Relaxed structures: Im-3m Cr(100) on Im-3m V(100)

1 cell of Cr(100) on 1 of V(100), with [001] along [001]; the film is strained by +0.9% and +0.9% in the plane and −1.1% along its normal. The learned potential PET-MAD placed the film on the substrate, for up to three pairs of terminations. DFT then relaxed up to 6 Å on each side of the interface, with the rest of the substrate held and the rest of the film rigid, and the same atoms of each slab alone.

The interface (Cr8V8), relaxed in r2SCAN+rVV10:
16
Lattice="2.9789 0 0 0 2.9789 0 0 0 35.84" pbc="T T F"
V 1.486 1.482 6.942
V 2.978 2.973 8.278
V 1.489 1.487 9.776
V 0 2.977 11.302
V 1.485 1.492 12.759
V 2.971 0.008 14.23
V 1.481 1.504 15.711
V 2.971 0.022 17.211
Cr 1.481 1.514 18.678
Cr 2.97 0.026 20.131
Cr 1.481 1.518 21.602
Cr 2.97 0.029 23.069
Cr 1.481 1.519 24.551
Cr 2.97 0.029 26.011
Cr 1.481 1.519 27.471
Cr 2.97 0.029 28.931

The strained slab of Im-3m Cr(100) alone (Cr8), relaxed in r2SCAN+rVV10:
8
Lattice="2.9789 0 0 0 2.9789 0 0 0 24" pbc="T T F"
Cr 1.481 1.519 6.841
Cr 2.97 0.029 8.287
Cr 1.481 1.519 9.78
Cr 2.97 0.029 11.253
Cr 1.481 1.519 12.73
Cr 2.97 0.029 14.19
Cr 1.481 1.519 15.65
Cr 2.97 0.029 17.11
